Relaxed crystal structures

TlCdZrF7 (Cmcm), relaxed in r2SCAN:
{"group": "Cmcm", "cell": {"a": 6.835, "b": 11.073, "c": 8.512}, "sites": [["Tl", "4a", 0, 0, 0], ["Cd", "4c", 0, 0.3077, 0.25], ["Zr", "4c", 0, 0.693, 0.25], ["F", "4c", 0, 0.5094, 0.25], ["F", "8f", 0, 0.2962, 0.5132], ["F", "8g", 0.1774, 0.8493, 0.25], ["F", "8g", 0.2044, 0.1413, 0.25]]}

TlSrHfF7 (Cmcm), relaxed in r2SCAN:
{"group": "Cmcm", "cell": {"a": 7.187, "b": 11.319, "c": 8.759}, "sites": [["Tl", "4a", 0, 0, 0], ["Sr", "4c", 0, 0.3169, 0.25], ["Hf", "4c", 0, 0.7055, 0.25], ["F", "4c", 0, 0.5264, 0.25], ["F", "8f", 0, 0.2827, 0.5214], ["F", "8g", 0.1675, 0.8579, 0.25], ["F", "8g", 0.2218, 0.1515, 0.25]]}

NaTlTaF7 (Cmcm), relaxed in r2SCAN:
{"group": "Cmcm", "cell": {"a": 6.761, "b": 10.979, "c": 8.335}, "sites": [["Tl", "4a", 0, 0, 0], ["Na", "4c", 0, 0.3107, 0.25], ["Ta", "4c", 0, 0.6928, 0.25], ["F", "4c", 0, 0.5163, 0.25], ["F", "8f", 0, 0.2999, 0.5205], ["F", "8g", 0.1707, 0.8413, 0.25], ["F", "8g", 0.2178, 0.1402, 0.25]]}

TlCaSiF7 (Cmcm), relaxed in r2SCAN:
{"group": "Cmcm", "cell": {"a": 6.676, "b": 13.103, "c": 7.54}, "sites": [["Tl", "4a", 0, 0, 0], ["Ca", "4c", 0, 0.3161, 0.25], ["Si", "4c", 0, 0.7543, 0.25], ["F", "4c", 0, 0.4713, 0.25], ["F", "8f", 0, 0.2407, 0.5238], ["F", "8g", 0.1702, 0.8536, 0.25], ["F", "8g", 0.309, 0.1737, 0.25]]}

TlLuYF7 (Cmcm), relaxed in r2SCAN:
{"group": "Cmcm", "cell": {"a": 6.943, "b": 11.21, "c": 8.617}, "sites": [["Tl", "4a", 0, 0, 0], ["Y", "4c", 0, 0.3078, 0.25], ["Lu", "4c", 0, 0.694, 0.25], ["F", "4c", 0, 0.5026, 0.25], ["F", "8f", 0, 0.294, 0.5026], ["F", "8g", 0.1865, 0.8552, 0.25], ["F", "8g", 0.1918, 0.145, 0.25]]}
